Relaxed structures from a DFT study of an extra N atom in amorphous Ru50Ta50

They can include metastable forms, forms that only their symmetry keeps from distorting, and reference structures, such as a clean host or a free molecule. Many lattices were held, and may come from another functional. Learned potentials proposed many of the starting structures, and made any amorphous part.

A cell of the glass with one added N atom (1 N, 50 Ru and 50 Ta atoms), relaxed in r2SCAN:
101
Lattice="11.4335 -0.0151 0.0539 -0.0152 12.0234 -0.1531 0.0526 -0.1505 11.7445" pbc="T T T"
Ta 1.533 3.918 -0.01
Ta 8.006 1.393 0.247
Ru 5.734 0.323 0.448
Ru 8.161 10.773 0.409
Ta 3.462 10.917 0.368
Ru 1.926 8.412 0.519
Ru 3.494 2.049 0.614
Ru 11.327 6.354 0.704
Ta 9.978 8.778 0.8
Ru 7.277 8.212 0.996
Ru 0.737 10.619 1.003
Ru 4.158 4.959 1.065
Ta 4.375 8.007 1.169
Ta 10.224 0.022 1.518
Ru 0.532 2.184 1.673
Ta 5.717 2.789 1.743
Ta 8.753 6.08 1.695
Ru 9.007 2.945 2.017
Ru 6.245 5.981 2.049
Ta 2.152 6.221 2.142
Ta 5.872 10.545 2.296
Ta 11.306 4.49 2.497
Ru 3.172 9.937 2.641
Ta 2.81 3.309 2.837
Ru 4.226 0.631 2.909
Ta 0.616 8.687 2.928
Ru 8.058 0.142 3.037
Ta 1.573 0.162 2.986
Ta 8.723 9.435 2.963
Ru 5.59 8.222 3.419
Ru 10.238 7.043 3.519
Ta 7.167 4.284 3.57
Ru 10.753 10.965 3.665
Ta 10.311 1.636 3.924
Ta 4.491 5.682 3.923
Ru 3.115 7.852 4.296
Ru 1.269 5.624 4.38
Ru 9.835 4.343 4.462
Ru 0.922 2.839 4.594
Ru 5.184 2.925 4.573
Ta 7.728 7.049 4.595
Ta 6.023 0.524 4.732
Ru 7.11 10.015 4.724
Ru 8.038 2.174 4.907
Ta 1.829 10.113 5.102
Ru 4.358 10.594 5.076
Ta 3.023 1.194 5.182
Ru 3.01 4.004 5.645
Ta 10.325 9.158 5.56
Ta 8.764 11.719 5.576
Ru 0.901 7.755 5.969
Ta 5.403 8.13 6.024
Ta 0.275 0.254 6.123
Ru 9.825 6.389 6.074
Ru 5.629 5.357 6.206
Ta 8.02 4.42 6.256
Ta 3.07 6.335 6.507
Ru 10.184 2.514 6.614
Ta 0.387 4.747 6.762
Ru 8.054 8.586 6.813
Ru 4.765 0.95 7.18
Ru 1.782 2.13 7.164
Ta 6.249 10.841 7.231
Ru 3.346 8.962 7.305
Ta 7.174 1.835 7.394
Ta 4.512 3.438 7.626
Ta 2.825 11.499 7.581
N 8.016 11.91 7.559
Ta 0.67 9.692 7.797
Ta 7.311 6.617 7.978
Ru 9.749 10.338 8.074
Ta 10.309 7.369 8.197
Ta 9.684 0.942 8.505
Ru 2.334 4.518 8.604
Ru 1.7 7.208 8.578
Ta 9.389 4.565 8.683
Ru 4.582 6.324 8.698
Ru 0.611 0.242 8.845
Ru 6.594 4.233 8.821
Ru 5.984 8.81 8.773
Ta 0.36 2.877 9.182
Ru 3.021 1.892 9.503
Ru 4.545 11.238 9.534
Ru 7.38 11.633 9.603
Ru 8.316 2.509 9.837
Ru 0.039 5.395 9.775
Ta 8.363 8.772 9.926
Ta 3.718 8.503 9.999
Ta 5.69 1.648 10.056
Ru 1.785 10.248 10.15
Ta 0.22 8.121 10.44
Ta 4.403 4.072 10.454
Ta 10.393 10.887 10.507
Ru 9.032 6.505 10.714
Ta 2.578 6.171 10.89
Ta 6.144 6.568 10.877
Ru 10.621 1.577 11.212
Ta 5.988 9.657 11.188
Ta 1.583 0.678 11.276
Ta 9.889 3.992 11.569
Ru 7.053 4.129 11.631

A cell of the glass with one added N atom (1 N, 50 Ru and 50 Ta atoms), relaxed in r2SCAN:
101
Lattice="11.7462 -0.0309 0.1008 -0.0328 11.5284 0.1656 0.1004 0.1648 11.9206" pbc="T T T"
Ta 9.913 0.394 0.267
Ru 8.427 7.523 0.304
Ta 3.666 4.189 0.522
Ta 6.332 5.853 0.597
Ru 10.551 9.236 0.565
Ta 10.71 6.317 0.693
Ru 8.5 3.399 0.8
Ru 1.772 2.566 0.972
Ru 11.318 3.827 0.97
Ru 4.464 1.424 1.177
Ta 3.403 7.723 1.19
Ta 7.203 1.022 1.449
Ru 7.968 10.036 1.635
Ru 6.012 3.514 2.003
Ru 0.653 7.617 2.006
Ta 4.935 10.5 2.096
Ru 11.532 0.993 2.293
Ru 6.619 7.726 2.512
Ta 0.079 10.056 2.537
Ta 1.521 5.247 2.574
Ru 2.597 9.63 2.644
Ta 2.552 0.697 2.701
Ta 8.026 5.101 2.744
Ta 9.431 8.026 2.756
Ta 9.895 2.902 2.864
Ru 3.415 3.352 3.016
Ta 4.656 5.678 3.107
Ru 10.61 5.532 3.328
Ta 9.384 11.439 3.474
Ru 0.523 3.083 3.783
Ta 5.217 1.588 3.855
Ru 7.806 2.116 3.91
Ru 2.741 7.206 3.864
Ru 6.663 11.029 3.933
Ta 4.965 8.537 4.414
Ta 0.151 7.612 4.513
Ru 5.885 4.048 4.667
Ta 0.605 0.308 4.76
Ta 7.99 9.134 4.815
Ta 7.078 6.418 4.853
Ru 3.891 11.003 4.859
Ru 2.782 1.979 5.125
Ru 2.219 4.757 5.106
Ru 1.801 9.432 5.203
Ru 10.58 9.766 5.214
Ru 8.69 4.385 5.439
Ru 9.452 7.155 5.606
Ta 11.368 4.902 5.721
Ru 4.555 6.38 5.748
Ta 10.029 2.231 5.77
Ru 8.66 0.09 5.933
Ta 7.064 2.298 6.401
Ta 6.215 10.724 6.471
Ru 4.755 1.261 6.598
Ta 2.143 6.886 6.625
Ta 0.97 2.526 6.7
Ta 3.98 3.98 6.743
Ta 6.602 7.899 7.025
Ru 11.15 0.078 7.108
Ru 2.14 11.433 7.105
Ru 6.485 4.891 7.159
Ta 3.775 9.347 7.157
Ta 0.266 9.262 7.286
Ru 11.358 6.73 7.742
Ta 9.035 9.38 7.755
Ta 8.828 6.029 7.862
Ru 1.511 4.731 8.015
Ru 2.974 2.191 8.307
Ta 10.654 3.783 8.304
Ru 7.167 0.503 8.411
Ta 4.582 6.417 8.434
N 3.033 7.908 8.389
Ru 8.219 3.3 8.653
Ta 9.603 0.943 8.794
Ta 5.527 2.524 8.875
Ru 6.259 9.538 8.985
Ru 4.235 11.329 8.963
Ru 0.61 1.293 9.242
Ta 1.82 10.677 9.513
Ta 1.635 7.059 9.651
Ru 3.648 4.411 9.761
Ru 6.461 5.131 9.767
Ta 7.356 7.51 9.87
Ta 10.353 7.888 9.988
Ru 10.926 10.394 9.964
Ta 4.035 8.846 10.14
Ru 11.345 5.499 10.201
Ta 1.196 3.507 10.452
Ru 10.344 2.785 10.693
Ta 8.466 10.233 10.662
Ru 7.932 1.585 10.831
Ta 3.41 1.663 10.808
Ta 8.844 5.063 10.77
Ru 4.451 6.601 11.116
Ta 5.812 11.584 11.08
Ta 6.066 3.156 11.403
Ru 1.328 8.806 11.449
Ta 0.992 0.221 11.803
Ru 1.779 5.852 11.922
Ru 3.402 10.643 11.912
Ta 6.191 8.94 12.077

A cell of the glass with one added N atom (1 N, 50 Ru and 50 Ta atoms), relaxed in r2SCAN:
101
Lattice="11.7586 0.2087 -0.0592 0.2053 11.7459 -0.09 -0.057 -0.0901 11.7183" pbc="T T T"
Ta 1.799 10.823 -0.055
Ta 8.948 11.296 -0.061
Ta 3.072 8.208 0.001
Ru 1.745 1.91 0.078
Ta 2.669 4.79 0.262
Ru 4.199 0.47 0.496
Ru 10.72 3.718 0.613
Ru 11.216 0.703 0.857
Ta 6.309 2.059 0.948
Ta 7.066 6.746 1.095
Ta 11.056 9.602 1.234
Ru 10.107 6.561 1.286
Ru 4.085 9.982 1.541
Ru 5.117 4.622 1.727
Ta 0.94 6.434 1.705
Ru 6.746 11.067 1.657
Ta 8.184 4.436 1.843
Ta 3.581 2.515 2.015
Ta 8.451 8.927 2.107
Ru 2.147 0.21 2.259
Ta 0.678 2.694 2.317
Ru 1.562 9.109 2.315
Ta 9.65 2.104 2.404
Ta 3.86 6.958 2.466
Ru 9.419 11.22 2.639
Ru 2.399 4.546 3.003
Ru 7.361 1.433 3.163
Ta 5.732 9.057 3.183
Ta 0.201 11.419 3.267
Ru 11.151 7.844 3.434
Ta 10.766 4.971 3.521
Ta 4.829 0.431 3.669
Ta 5.868 3.297 3.746
Ru 8.796 6.65 3.655
Ta 6.286 6.205 3.975
Ta 3.058 10.061 4.234
Ru 7.449 10.834 4.305
Ta 1.98 1.591 4.443
Ru 8.485 3.8 4.457
Ta 1.611 6.609 4.503
Ru 10.979 2.097 4.639
Ru 4.129 5.364 4.769
Ta 9.248 8.876 4.987
Ta 0.411 9.225 5.235
Ru 10.225 11.239 5.225
Ru 3.838 2.786 5.416
Ru 1.065 4.075 5.405
N 2.273 8.392 5.37
Ru 6.858 8.228 5.457
Ta 8.415 1.388 5.567
Ru 5.219 10.334 5.577
Ta 4.216 7.799 5.7
Ru 0.972 11.695 5.905
Ta 8.273 5.771 6.106
Ta 10.932 6.825 6.179
Ru 5.979 1.158 6.396
Ta 10.45 3.847 6.443
Ta 3.33 0.412 6.591
Ta 5.877 3.831 6.67
Ru 7.969 10.562 6.873
Ta 2.883 5.105 7.055
Ru 5.785 6.282 7.189
Ru 1.672 7.549 7.187
Ru 10.636 1.313 7.312
Ta 1.188 2.362 7.491
Ru 8.241 2.863 7.547
Ru 3.412 9.932 7.648
Ta 10.629 10.034 7.632
Ta 8.517 8.062 7.71
Ru 6.008 8.892 7.937
Ru 0.454 5.13 8.005
Ru 4.007 2.501 8.104
Ta 5.733 11.325 8.297
Ru 1.133 11.372 8.394
Ta 9.699 5.746 8.63
Ta 8.604 0.478 8.732
Ta 4.029 7.621 8.801
Ru 7.329 4.735 8.875
Ru 11.251 7.707 8.887
Ru 10.498 3.381 9.283
Ta 1.526 9.08 9.291
Ta 6.238 2.267 9.394
Ta 4.592 4.789 9.39
Ru 1.881 3.439 9.639
Ru 8.074 9.784 9.603
Ta 2.92 0.707 9.715
Ru 2.159 6.289 9.702
Ta 6.796 6.938 9.782
Ta 11.448 1.231 10.1
Ru 4.186 10.043 10.22
Ru 10.982 10.327 10.276
Ru 6.351 0.157 10.715
Ta 11.713 5.455 10.711
Ta 8.744 2.48 10.991
Ru 8.919 5.251 11.005
Ta 9.307 8.021 10.975
Ru 4.122 2.901 11.051
Ru 6.564 4.199 11.326
Ru 4.747 6.412 11.347
Ru 0.455 7.786 11.398
Ta 6.295 9.167 11.585
